Relaxed structures from a DFT study of interstitial F at the coincidence interface of Pnma NiSi(010) with two sheets of graphene

They can include metastable forms and reference structures, such as a clean host or a free molecule. Learned potentials proposed many of the starting structures, and made any amorphous part.

A periodic cell (C84FNi65Si65), relaxed in r2SCAN+rVV10 with the first 58 atoms held:
215
Lattice="5.0979 5.5565 0 -10.1958 11.1131 0 0.3987 -1.5391 21.9629" pbc="T T T"
C 0.135 -0.316 16.065
C -0.919 0.656 16.063
C 1.834 1.535 16.065
C -0.594 2.065 16.065
C 0.781 2.507 16.068
C -3.021 2.595 16.069
C -1.647 3.036 16.068
C 3.533 3.387 16.069
C 1.106 3.917 16.067
C -1.322 4.446 16.077
C 2.48 4.359 16.07
C 0.053 4.889 16.073
C -3.749 4.976 16.093
C -2.375 5.417 16.093
C 2.805 5.77 16.07
C -4.802 5.947 16.101
C 0.378 6.3 16.075
C 1.752 6.742 16.068
C -2.049 6.828 16.102
C -0.675 7.27 16.094
C -4.477 7.357 16.11
C -3.103 7.799 16.105
C -6.905 7.886 16.104
C -5.531 8.328 16.111
C -0.35 8.68 16.095
C -7.959 8.858 16.09
C 1.024 9.122 16.084
C -2.778 9.209 16.11
C -5.206 9.739 16.106
C -1.403 9.651 16.106
C -3.831 10.181 16.111
C -7.634 10.268 16.077
C -6.26 10.71 16.086
C -1.078 11.061 16.106
C -8.687 11.239 16.065
C -3.506 11.59 16.111
C -2.132 12.033 16.112
C -5.935 12.12 16.08
C -4.56 12.562 16.097
C -6.988 13.09 16.068
C -4.235 13.972 16.084
C -5.289 14.943 16.072
Si -0.189 -0.457 19.531
Si -2.741 3.088 19.543
Si 2.358 3.109 19.535
Si -5.304 5.098 19.546
Si -0.199 5.089 19.543
Si -2.754 8.647 19.548
Si -7.851 8.66 19.534
Si -5.306 10.656 19.54
Ni 0.627 1.664 19.604
Ni -1.927 6.532 19.612
Ni 3.173 6.527 19.611
Ni -4.482 7.213 19.619
Ni 0.625 7.204 19.621
Ni -7.029 12.102 19.615
Ni -1.935 12.096 19.614
Ni -4.481 12.772 19.607
Si -0.613 1.012 0.847
Si -3.165 4.691 0.833
Si 1.931 4.715 0.848
Si -5.725 6.565 0.827
Si -0.615 6.553 0.842
Si -8.275 10.276 0.84
Si -3.175 10.25 0.823
Si -5.729 12.136 0.829
Ni -2.298 2.506 0.873
Ni 0.252 3.206 0.876
Ni -7.407 8.074 0.862
Ni -2.302 8.058 0.859
Ni 0.251 8.745 0.873
Ni -4.857 8.755 0.858
Ni -7.405 13.637 0.874
Ni -4.854 14.325 0.864
Si 1.198 1.938 2.529
Si -1.345 3.785 2.52
Ni -4.767 5.283 2.495
Ni 0.338 5.289 2.528
Ni -2.216 5.963 2.5
Ni 2.894 5.977 2.53
Si -3.91 7.457 2.486
Si 1.203 7.465 2.515
Si -1.361 9.341 2.497
Si -6.462 9.366 2.493
Ni -9.86 10.866 2.523
Ni -4.771 10.86 2.488
Ni -7.315 11.548 2.514
Ni -2.226 11.528 2.488
Si -3.909 13.04 2.496
Si -6.452 14.914 2.518
Si -5.734 6.56 4.139
Ni -2.328 8.049 4.135
Ni -7.41 8.084 4.129
Ni -4.866 8.745 4.127
Ni 0.237 8.746 4.139
Si -3.19 10.238 4.127
Ni -4.849 14.331 4.148
Si -0.607 1.012 4.203
Ni -2.295 2.512 4.171
Ni 0.254 3.2 4.194
Si -3.17 4.695 4.166
Si 1.939 4.714 4.201
Si -0.64 6.551 4.179
Si -8.265 10.283 4.184
Si -5.71 12.145 4.155
Ni -7.396 13.648 4.187
Ni -2.257 11.523 5.746
Ni -4.792 5.269 5.786
Ni 0.326 5.28 5.831
Ni -2.252 5.956 5.841
Si -3.951 7.465 5.819
Si 1.207 7.504 5.817
Si -1.399 9.33 5.79
Si -6.422 9.373 5.783
Ni -4.761 10.869 5.802
Ni -7.284 11.565 5.826
Si -3.899 13.079 5.834
Si 1.216 1.949 5.891
Si -1.367 3.783 5.859
Si 3.801 3.78 5.869
Ni 2.884 5.99 5.86
Ni -9.851 10.872 5.856
Si -5.882 6.47 7.395
Si -0.628 6.636 7.399
Ni -7.391 8.139 7.375
Ni -2.389 8.065 7.425
Ni 0.194 8.794 7.405
Si -3.19 10.213 7.427
Si -0.645 1.045 7.541
Ni 2.86 2.519 7.531
Ni -2.351 2.589 7.515
Si 1.938 4.654 7.483
Ni -4.884 8.687 7.53
Si -8.218 10.278 7.5
Si -5.643 12.127 7.506
Ni -4.79 14.329 7.518
Ni 0.245 3.173 7.572
Si -3.243 4.775 7.601
Ni 0.362 5.34 8.911
Ni 0.414 -0.238 9.028
Ni -5.056 5.184 9.008
Ni 2.811 6.036 8.962
Ni -2.104 6.17 9.042
Si 1.256 1.845 9.137
Si -1.359 3.964 9.061
Si -4.023 7.248 9.12
Si 1.058 7.455 9.146
Ni -4.589 10.912 9.098
Ni -7.23 11.509 9.071
Si 3.694 4.025 9.157
Si -6.401 9.468 9.204
Si -3.464 12.992 9.27
Si -1.125 8.527 9.387
Ni -6.294 7.279 9.502
Si -2.223 10.761 9.589
Ni -5.605 13.204 9.58
F -1.624 3.212 10.453
C 0.185 -0.264 12.726
C 0.509 1.146 12.75
C 1.884 1.588 12.732
C 2.208 2.998 12.738
C 3.582 3.442 12.72
C 3.908 4.851 12.736
C -6.529 9.348 12.739
C -5.154 9.79 12.747
C -8.958 9.877 12.714
C -7.582 10.319 12.719
C -4.83 11.199 12.736
C -7.259 11.729 12.713
C -5.884 12.17 12.708
C -3.131 13.052 12.747
C -5.559 13.582 12.701
C -4.183 14.025 12.718
C -1.918 1.674 12.805
C -0.542 2.117 12.799
C -2.97 2.646 12.829
C -0.218 3.527 12.815
C 1.155 3.969 12.773
C -2.646 4.056 12.84
C -1.27 4.498 12.837
C -3.696 5.026 12.811
C 1.48 5.379 12.777
C 2.855 5.823 12.768
C -0.947 5.906 12.811
C 0.429 6.35 12.799
C -3.373 6.437 12.8
C -1.999 6.878 12.804
C -5.8 6.966 12.776
C -4.425 7.408 12.783
C 0.754 7.76 12.81
C -6.853 7.938 12.755
C -1.675 8.288 12.799
C -0.299 8.731 12.806
C -4.101 8.818 12.771
C -2.727 9.259 12.788
C 0.025 10.141 12.8
C -2.403 10.67 12.781
C -1.026 11.113 12.791
C -3.456 11.643 12.761
Si 1.609 0.403 21.145
Si -0.927 2.231 21.144
Si -3.484 5.939 21.137
Si 1.618 5.94 21.147
Si -6.043 7.806 21.141
Si -0.933 7.794 21.143
Ni -4.38 9.326 21.15
Ni -6.926 9.989 21.148
Ni -1.827 9.981 21.148
Si -3.491 11.509 21.139
Si -6.034 13.362 21.145
Ni -4.371 3.759 21.15
Ni 0.731 3.761 21.151
Ni -1.819 4.417 21.153
Ni 3.285 4.428 21.158
Ni -9.47 9.331 21.152

A periodic cell (C84FNi65Si65), relaxed in r2SCAN+rVV10 with the first 58 atoms held:
215
Lattice="5.0979 5.5565 0 -10.1958 11.1131 0 0.3987 -1.5391 21.9629" pbc="T T T"
C 0.135 -0.316 16.065
C -0.919 0.656 16.063
C 1.834 1.535 16.065
C -0.594 2.065 16.065
C 0.781 2.507 16.068
C -3.021 2.595 16.069
C -1.647 3.036 16.068
C 3.533 3.387 16.069
C 1.106 3.917 16.067
C -1.322 4.446 16.077
C 2.48 4.359 16.07
C 0.053 4.889 16.073
C -3.749 4.976 16.093
C -2.375 5.417 16.093
C 2.805 5.77 16.07
C -4.802 5.947 16.101
C 0.378 6.3 16.075
C 1.752 6.742 16.068
C -2.049 6.828 16.102
C -0.675 7.27 16.094
C -4.477 7.357 16.11
C -3.103 7.799 16.105
C -6.905 7.886 16.104
C -5.531 8.328 16.111
C -0.35 8.68 16.095
C -7.959 8.858 16.09
C 1.024 9.122 16.084
C -2.778 9.209 16.11
C -5.206 9.739 16.106
C -1.403 9.651 16.106
C -3.831 10.181 16.111
C -7.634 10.268 16.077
C -6.26 10.71 16.086
C -1.078 11.061 16.106
C -8.687 11.239 16.065
C -3.506 11.59 16.111
C -2.132 12.033 16.112
C -5.935 12.12 16.08
C -4.56 12.562 16.097
C -6.988 13.09 16.068
C -4.235 13.972 16.084
C -5.289 14.943 16.072
Si -0.189 -0.457 19.531
Si -2.741 3.088 19.543
Si 2.358 3.109 19.535
Si -5.304 5.098 19.546
Si -0.199 5.089 19.543
Si -2.754 8.647 19.548
Si -7.851 8.66 19.534
Si -5.306 10.656 19.54
Ni 0.627 1.664 19.604
Ni -1.927 6.532 19.612
Ni 3.173 6.527 19.611
Ni -4.482 7.213 19.619
Ni 0.625 7.204 19.621
Ni -7.029 12.102 19.615
Ni -1.935 12.096 19.614
Ni -4.481 12.772 19.607
Si -0.612 1.019 0.845
Si -3.162 4.698 0.841
Si -5.727 6.567 0.821
Si -0.616 6.554 0.846
Si -3.177 10.248 0.822
Si -8.278 10.279 0.839
Si -5.731 12.142 0.825
Ni -2.295 2.514 0.872
Ni 0.253 3.212 0.877
Si 1.93 4.724 0.851
Ni -7.409 8.077 0.861
Ni -2.302 8.058 0.865
Ni 0.252 8.75 0.862
Ni -4.859 8.755 0.857
Ni -7.405 13.645 0.878
Ni -4.856 14.331 0.863
Si 1.198 1.951 2.534
Si -1.339 3.787 2.524
Ni -4.774 5.282 2.487
Ni 0.342 5.298 2.535
Ni -2.213 5.967 2.522
Ni 2.895 5.99 2.528
Si -3.912 7.456 2.486
Si 1.204 7.479 2.513
Si -1.36 9.339 2.499
Si -6.468 9.371 2.489
Ni -9.858 10.877 2.526
Ni -4.775 10.863 2.482
Ni -2.232 11.529 2.479
Ni -7.316 11.554 2.509
Si -3.913 13.042 2.493
Si -6.448 14.929 2.515
Si -5.753 6.55 4.133
Ni -7.42 8.084 4.126
Ni -2.329 8.057 4.141
Ni -4.88 8.75 4.111
Si -3.2 10.243 4.124
Si -0.606 1.031 4.2
Ni -2.295 2.522 4.181
Ni 0.26 3.221 4.207
Si -3.181 4.687 4.154
Si 1.951 4.734 4.207
Si -0.618 6.569 4.186
Ni 0.239 8.748 4.153
Si -8.265 10.287 4.178
Si -5.707 12.143 4.156
Ni -7.386 13.661 4.178
Ni -4.848 14.333 4.151
Ni -4.795 5.266 5.795
Ni 0.344 5.311 5.843
Ni -2.267 5.973 5.781
Si -4.008 7.455 5.78
Si -1.384 9.331 5.785
Si -6.43 9.373 5.777
Ni -9.844 10.891 5.845
Ni -4.765 10.864 5.814
Ni -2.265 11.506 5.762
Ni -7.286 11.573 5.816
Si -3.904 13.07 5.835
Si 1.24 1.975 5.878
Si -1.363 3.818 5.865
Si 3.804 3.796 5.871
Ni 2.901 6.016 5.874
Si 1.226 7.532 5.859
Ni -2.432 8.014 7.312
Si -5.89 6.481 7.397
Si -0.653 6.626 7.408
Ni -7.404 8.143 7.369
Si -0.59 1.096 7.513
Ni 2.849 2.546 7.538
Ni 0.282 3.24 7.545
Si 1.961 4.702 7.507
Ni -4.906 8.678 7.532
Ni 0.217 8.789 7.47
Si -3.181 10.172 7.453
Si -8.225 10.283 7.486
Si -5.675 12.14 7.494
Ni -4.794 14.328 7.519
Ni -2.282 2.644 7.578
Si -3.247 4.844 7.614
Ni 0.418 -0.203 9.011
Ni -5.133 5.171 9.008
Ni 0.408 5.444 8.97
Ni 2.914 6.058 8.954
Si -1.317 4.065 9.077
Ni -2.103 6.241 9.107
Si -4.065 7.235 9.147
Si 1.225 7.553 9.125
Ni -4.635 10.903 9.063
Ni -7.257 11.514 9.066
Si 1.245 1.885 9.165
Si 3.728 4.026 9.164
Si -1.385 8.616 9.221
Si -6.436 9.466 9.198
Si -3.507 13.005 9.245
Ni -6.341 7.276 9.509
Si -2.323 10.813 9.644
Ni -5.639 13.189 9.587
F 1.298 8.464 10.462
C 0.22 -0.392 12.704
C 0.544 1.018 12.716
C 1.919 1.46 12.706
C 2.243 2.871 12.712
C 3.617 3.314 12.701
C 1.19 3.842 12.741
C 3.942 4.723 12.716
C -6.494 9.22 12.739
C -8.922 9.75 12.702
C -7.547 10.192 12.711
C -4.795 11.072 12.739
C -7.224 11.601 12.701
C -5.848 12.043 12.703
C -3.096 12.925 12.75
C -5.524 13.454 12.689
C -4.147 13.897 12.712
C -1.884 1.548 12.789
C -0.508 1.99 12.752
C -0.184 3.399 12.766
C -2.61 3.926 12.842
C -1.237 4.37 12.804
C -3.662 4.897 12.831
C 1.515 5.251 12.768
C 2.89 5.694 12.753
C -0.912 5.779 12.813
C 0.463 6.223 12.818
C -3.339 6.307 12.812
C -1.964 6.75 12.819
C -5.765 6.838 12.789
C -4.39 7.279 12.795
C -6.818 7.81 12.758
C -1.639 8.16 12.827
C -4.066 8.69 12.78
C -2.692 9.131 12.805
C -5.118 9.662 12.751
C 0.06 10.012 12.834
C -2.368 10.542 12.797
C -0.991 10.984 12.813
C -3.421 11.516 12.769
C 0.788 7.629 12.872
C 2.164 8.073 12.861
C -0.264 8.601 12.856
Si 1.61 0.407 21.147
Si -0.928 2.235 21.143
Ni -4.37 3.76 21.148
Si -3.482 5.94 21.138
Si 1.618 5.941 21.145
Si -6.044 7.808 21.14
Si -0.936 7.794 21.143
Ni -9.47 9.334 21.15
Ni -4.381 9.328 21.149
Ni -1.828 9.982 21.149
Si -3.491 11.511 21.14
Si -6.035 13.365 21.144
Ni 0.731 3.763 21.152
Ni -1.818 4.419 21.156
Ni 3.285 4.431 21.156
Ni -6.927 9.992 21.151

A periodic cell (C84FNi65Si65), relaxed in r2SCAN+rVV10 with the first 58 atoms held:
215
Lattice="5.0979 5.5565 0 -10.1958 11.1131 0 0.3987 -1.5391 21.9629" pbc="T T T"
C 0.135 -0.316 16.065
C -0.919 0.656 16.063
C 1.834 1.535 16.065
C -0.594 2.065 16.065
C 0.781 2.507 16.068
C -3.021 2.595 16.069
C -1.647 3.036 16.068
C 3.533 3.387 16.069
C 1.106 3.917 16.067
C -1.322 4.446 16.077
C 2.48 4.359 16.07
C 0.053 4.889 16.073
C -3.749 4.976 16.093
C -2.375 5.417 16.093
C 2.805 5.77 16.07
C -4.802 5.947 16.101
C 0.378 6.3 16.075
C 1.752 6.742 16.068
C -2.049 6.828 16.102
C -0.675 7.27 16.094
C -4.477 7.357 16.11
C -3.103 7.799 16.105
C -6.905 7.886 16.104
C -5.531 8.328 16.111
C -0.35 8.68 16.095
C -7.959 8.858 16.09
C 1.024 9.122 16.084
C -2.778 9.209 16.11
C -5.206 9.739 16.106
C -1.403 9.651 16.106
C -3.831 10.181 16.111
C -7.634 10.268 16.077
C -6.26 10.71 16.086
C -1.078 11.061 16.106
C -8.687 11.239 16.065
C -3.506 11.59 16.111
C -2.132 12.033 16.112
C -5.935 12.12 16.08
C -4.56 12.562 16.097
C -6.988 13.09 16.068
C -4.235 13.972 16.084
C -5.289 14.943 16.072
Si -0.189 -0.457 19.531
Si -2.741 3.088 19.543
Si 2.358 3.109 19.535
Si -5.304 5.098 19.546
Si -0.199 5.089 19.543
Si -2.754 8.647 19.548
Si -7.851 8.66 19.534
Si -5.306 10.656 19.54
Ni 0.627 1.664 19.604
Ni -1.927 6.532 19.612
Ni 3.173 6.527 19.611
Ni -4.482 7.213 19.619
Ni 0.625 7.204 19.621
Ni -7.029 12.102 19.615
Ni -1.935 12.096 19.614
Ni -4.481 12.772 19.607
Si -0.612 1.016 0.842
Si -3.166 4.696 0.837
Si 1.931 4.711 0.843
Si -5.723 6.561 0.832
Si -0.616 6.556 0.842
Si -8.268 10.268 0.839
Si -3.172 10.252 0.832
Si -5.724 12.13 0.83
Ni -2.297 2.51 0.874
Ni 0.253 3.206 0.876
Ni -7.402 8.07 0.868
Ni -2.302 8.06 0.862
Ni 0.252 8.749 0.867
Ni -4.854 8.752 0.859
Ni -7.4 13.632 0.871
Ni -4.849 14.319 0.866
Si 1.203 1.933 2.522
Si -1.343 3.791 2.518
Ni -4.766 5.284 2.502
Ni 0.341 5.292 2.525
Ni -2.215 5.967 2.507
Ni 2.895 5.98 2.515
Si -3.908 7.463 2.495
Si 1.201 7.473 2.514
Si -1.354 9.336 2.505
Si -6.453 9.355 2.505
Ni -9.857 10.863 2.513
Ni -4.768 10.853 2.494
Ni -7.31 11.54 2.51
Ni -2.219 11.525 2.505
Si -3.903 13.034 2.501
Si -6.449 14.916 2.508
Ni -7.407 8.076 4.146
Ni -2.321 8.053 4.149
Si -3.189 10.231 4.137
Ni -4.851 14.325 4.146
Si -0.608 1.013 4.186
Ni -2.292 2.514 4.164
Ni 0.259 3.2 4.184
Si -3.169 4.699 4.172
Si 1.954 4.71 4.184
Si -5.721 6.554 4.162
Si -0.629 6.561 4.171
Ni -4.859 8.739 4.15
Ni 0.243 8.748 4.157
Si -8.267 10.277 4.175
Si -5.705 12.133 4.16
Ni -7.389 13.644 4.171
Ni -4.775 5.267 5.818
Ni 0.346 5.28 5.799
Ni -2.225 5.966 5.827
Si 1.225 7.485 5.815
Si -1.384 9.319 5.824
Si -6.426 9.383 5.781
Ni -9.856 10.869 5.834
Ni -4.762 10.866 5.835
Ni -2.267 11.513 5.752
Ni -7.289 11.569 5.819
Si -3.923 13.07 5.835
Si 1.228 1.947 5.863
Si -1.356 3.778 5.858
Si 3.788 3.776 5.869
Ni 2.895 5.985 5.852
Si -3.925 7.469 5.85
Ni -7.421 8.149 7.34
Si -5.882 6.497 7.37
Si -0.586 6.574 7.439
Ni 0.242 8.764 7.41
Si -0.626 1.03 7.52
Ni 2.828 2.549 7.548
Ni -2.32 2.558 7.543
Ni 0.261 3.184 7.505
Si -3.192 4.731 7.542
Si 1.923 4.708 7.51
Ni -2.338 8.034 7.488
Si -3.165 10.188 7.454
Si -8.25 10.297 7.493
Si -5.684 12.142 7.513
Ni -4.813 14.338 7.517
Ni -4.888 8.696 7.555
Ni 0.396 -0.221 9.048
Ni -4.922 5.281 8.966
Ni 0.366 5.295 9.013
Ni -2.108 6.044 9.015
Ni 2.862 6.055 9.028
Si -1.361 3.882 9.127
Si -6.461 9.51 9.144
Ni -4.607 10.917 9.067
Ni -7.285 11.55 9.073
Si 1.183 1.887 9.16
Si 3.694 4.02 9.165
Si -3.915 7.354 9.156
Si 1.091 7.442 9.198
Si -3.484 12.991 9.258
Ni -6.32 7.312 9.417
Si -1.02 8.623 9.366
Si -2.131 10.804 9.557
Ni -5.62 13.197 9.587
F -3.78 8.254 10.494
C 0.078 -0.266 12.683
C 0.402 1.145 12.684
C 1.777 1.586 12.69
C -2.027 1.675 12.694
C -0.651 2.116 12.688
C 2.1 2.997 12.682
C 3.475 3.44 12.681
C -0.328 3.527 12.701
C 1.047 3.969 12.688
C -1.38 4.498 12.734
C 3.8 4.85 12.681
C 1.371 5.379 12.696
C 2.747 5.821 12.684
C 0.318 6.35 12.733
C 2.018 8.203 12.729
C -9.064 9.876 12.706
C -7.689 10.318 12.733
C -7.366 11.728 12.71
C -5.99 12.168 12.722
C -5.666 13.58 12.693
C -4.289 14.023 12.726
C -2.755 4.056 12.751
C -3.807 5.028 12.801
C -1.057 5.908 12.757
C -3.484 6.437 12.845
C -2.109 6.879 12.815
C 0.643 7.76 12.756
C -6.961 7.938 12.815
C -1.785 8.289 12.843
C -0.41 8.731 12.807
C -6.637 9.347 12.795
C -5.261 9.788 12.84
C -0.084 10.141 12.823
C -1.135 11.112 12.848
C -4.937 11.198 12.791
C -3.564 11.643 12.816
C -3.239 13.051 12.783
C -5.908 6.966 12.855
C -4.535 7.408 12.896
C -4.212 8.819 12.911
C -2.837 9.26 12.889
C -2.512 10.669 12.852
Si 1.611 0.402 21.145
Si -0.928 2.233 21.144
Si -3.484 5.94 21.138
Si 1.619 5.941 21.146
Si -6.042 7.803 21.143
Si -0.935 7.795 21.143
Ni -4.377 9.325 21.149
Ni -6.924 9.987 21.15
Si -3.488 11.508 21.14
Si -6.031 13.361 21.145
Ni -4.37 3.76 21.15
Ni 0.73 3.762 21.152
Ni -1.819 4.418 21.154
Ni 3.286 4.428 21.156
Ni -9.468 9.33 21.152
Ni -1.826 9.98 21.153

A periodic cell (C84FNi65Si65), relaxed in r2SCAN+rVV10 with the first 58 atoms held:
215
Lattice="5.0979 5.5565 0 -10.1958 11.1131 0 0.3987 -1.5391 21.9629" pbc="T T T"
C 0.135 -0.316 16.065
C -0.919 0.656 16.063
C 1.834 1.535 16.065
C -0.594 2.065 16.065
C 0.781 2.507 16.068
C -3.021 2.595 16.069
C -1.647 3.036 16.068
C 3.533 3.387 16.069
C 1.106 3.917 16.067
C -1.322 4.446 16.077
C 2.48 4.359 16.07
C 0.053 4.889 16.073
C -3.749 4.976 16.093
C -2.375 5.417 16.093
C 2.805 5.77 16.07
C -4.802 5.947 16.101
C 0.378 6.3 16.075
C 1.752 6.742 16.068
C -2.049 6.828 16.102
C -0.675 7.27 16.094
C -4.477 7.357 16.11
C -3.103 7.799 16.105
C -6.905 7.886 16.104
C -5.531 8.328 16.111
C -0.35 8.68 16.095
C -7.959 8.858 16.09
C 1.024 9.122 16.084
C -2.778 9.209 16.11
C -5.206 9.739 16.106
C -1.403 9.651 16.106
C -3.831 10.181 16.111
C -7.634 10.268 16.077
C -6.26 10.71 16.086
C -1.078 11.061 16.106
C -8.687 11.239 16.065
C -3.506 11.59 16.111
C -2.132 12.033 16.112
C -5.935 12.12 16.08
C -4.56 12.562 16.097
C -6.988 13.09 16.068
C -4.235 13.972 16.084
C -5.289 14.943 16.072
Si -0.189 -0.457 19.531
Si -2.741 3.088 19.543
Si 2.358 3.109 19.535
Si -5.304 5.098 19.546
Si -0.199 5.089 19.543
Si -2.754 8.647 19.548
Si -7.851 8.66 19.534
Si -5.306 10.656 19.54
Ni 0.627 1.664 19.604
Ni -1.927 6.532 19.612
Ni 3.173 6.527 19.611
Ni -4.482 7.213 19.619
Ni 0.625 7.204 19.621
Ni -7.029 12.102 19.615
Ni -1.935 12.096 19.614
Ni -4.481 12.772 19.607
Si -0.619 1.018 0.841
Si -3.17 4.697 0.838
Si 1.926 4.716 0.843
Si -5.723 6.561 0.832
Si -0.617 6.558 0.842
Si -3.176 10.249 0.829
Si -8.274 10.27 0.838
Si -5.731 12.133 0.829
Ni -2.303 2.512 0.872
Ni 0.247 3.209 0.876
Ni -7.405 8.072 0.864
Ni -2.303 8.06 0.857
Ni -4.857 8.752 0.86
Ni 0.248 8.75 0.868
Ni -7.407 13.636 0.872
Ni -4.855 14.323 0.866
Si 1.193 1.94 2.524
Si -1.351 3.791 2.519
Ni -4.77 5.283 2.507
Ni 0.335 5.295 2.524
Ni -2.216 5.968 2.504
Ni 2.886 5.985 2.52
Si -3.907 7.461 2.491
Si 1.196 7.478 2.518
Si -1.358 9.335 2.504
Si -6.461 9.359 2.501
Ni -9.867 10.869 2.513
Ni -4.773 10.856 2.494
Ni -7.321 11.545 2.509
Ni -2.225 11.526 2.492
Si -3.909 13.037 2.497
Si -6.46 14.923 2.509
Si -5.734 6.56 4.149
Ni -7.417 8.076 4.141
Ni -4.864 8.743 4.135
Si -3.185 10.235 4.133
Si -5.722 12.149 4.146
Ni -4.863 14.33 4.139
Si -0.619 1.021 4.187
Ni -2.301 2.519 4.177
Ni 0.247 3.211 4.187
Si -3.162 4.698 4.169
Si 1.937 4.725 4.195
Si -0.634 6.563 4.176
Ni -2.326 8.054 4.151
Ni 0.236 8.748 4.162
Si -8.278 10.275 4.167
Ni -7.404 13.656 4.175
Ni -4.781 5.26 5.775
Ni 0.33 5.299 5.821
Ni -2.242 5.968 5.839
Si -3.935 7.471 5.838
Si 1.221 7.504 5.837
Si -1.394 9.311 5.835
Si -6.43 9.374 5.777
Ni -9.867 10.873 5.83
Ni -4.78 10.871 5.792
Ni -2.263 11.512 5.763
Ni -7.312 11.569 5.803
Si -3.923 13.066 5.827
Si 1.206 1.961 5.867
Si -1.365 3.796 5.87
Si 3.775 3.787 5.868
Ni 2.884 5.999 5.864
Ni -7.413 8.128 7.34
Si -5.836 6.505 7.36
Ni 0.239 8.78 7.416
Si -3.221 10.191 7.4
Si -0.623 1.05 7.515
Ni 2.799 2.553 7.537
Ni 0.244 3.197 7.538
Si 1.912 4.713 7.515
Si -0.613 6.591 7.463
Ni -2.381 8.04 7.495
Ni -4.904 8.671 7.549
Si -8.252 10.274 7.47
Si -5.731 12.159 7.455
Ni -4.82 14.33 7.501
Ni -2.306 2.606 7.57
Si -3.258 4.827 7.624
Ni 0.393 -0.231 9.027
Ni 0.384 5.325 9.035
Ni 2.893 6.045 9.012
Ni -0.061 10.693 9.042
Ni -4.766 10.931 8.973
Si -1.386 3.989 9.118
Ni -2.1 6.181 9.135
Ni -7.307 11.516 9.056
Si 1.192 1.873 9.168
Si 3.687 4.01 9.168
Si -4.072 7.191 9.169
Si 1.179 7.453 9.172
Si -6.51 9.454 9.175
Si -3.514 13.003 9.218
Si -0.952 8.446 9.407
Ni -6.342 7.269 9.49
Si -2.27 10.793 9.472
Ni -5.651 13.186 9.561
F -3.317 10.018 10.489
C 0.204 -0.322 12.694
C 0.528 1.088 12.691
C 1.903 1.53 12.702
C -1.901 1.618 12.694
C -0.525 2.06 12.69
C -2.953 2.59 12.726
C 2.226 2.941 12.693
C 3.602 3.384 12.697
C -0.202 3.47 12.7
C 1.174 3.912 12.692
C -2.629 4 12.744
C -1.254 4.442 12.729
C 3.926 4.793 12.69
C 1.497 5.323 12.697
C 2.873 5.765 12.688
C 0.445 6.294 12.731
C -8.938 9.82 12.723
C -7.563 10.263 12.749
C -7.24 11.672 12.728
C -5.863 12.113 12.748
C -5.54 13.525 12.719
C -3.681 4.971 12.788
C -0.93 5.852 12.751
C -3.356 6.38 12.815
C -1.982 6.822 12.801
C -5.783 6.911 12.85
C -4.408 7.353 12.85
C 0.77 7.704 12.754
C -6.835 7.882 12.829
C -1.658 8.233 12.843
C -0.281 8.676 12.81
C -6.51 9.292 12.803
C -5.135 9.734 12.84
C 0.043 10.085 12.822
C -4.811 11.143 12.819
C -3.113 12.996 12.815
C -4.164 13.967 12.751
C -4.083 8.762 12.877
C -2.707 9.203 12.902
C -2.383 10.615 12.904
C -1.01 11.057 12.864
C -3.436 11.587 12.861
Si 1.608 0.404 21.146
Si -0.929 2.234 21.143
Ni -4.371 3.76 21.149
Si -3.486 5.94 21.137
Si 1.617 5.942 21.146
Si -6.043 7.805 21.142
Si -0.935 7.797 21.141
Ni -6.927 9.989 21.148
Si -3.491 11.509 21.141
Si -6.034 13.361 21.145
Ni 0.729 3.762 21.152
Ni -1.82 4.419 21.154
Ni 3.283 4.429 21.153
Ni -9.471 9.331 21.154
Ni -4.38 9.326 21.15
Ni -1.829 9.982 21.154
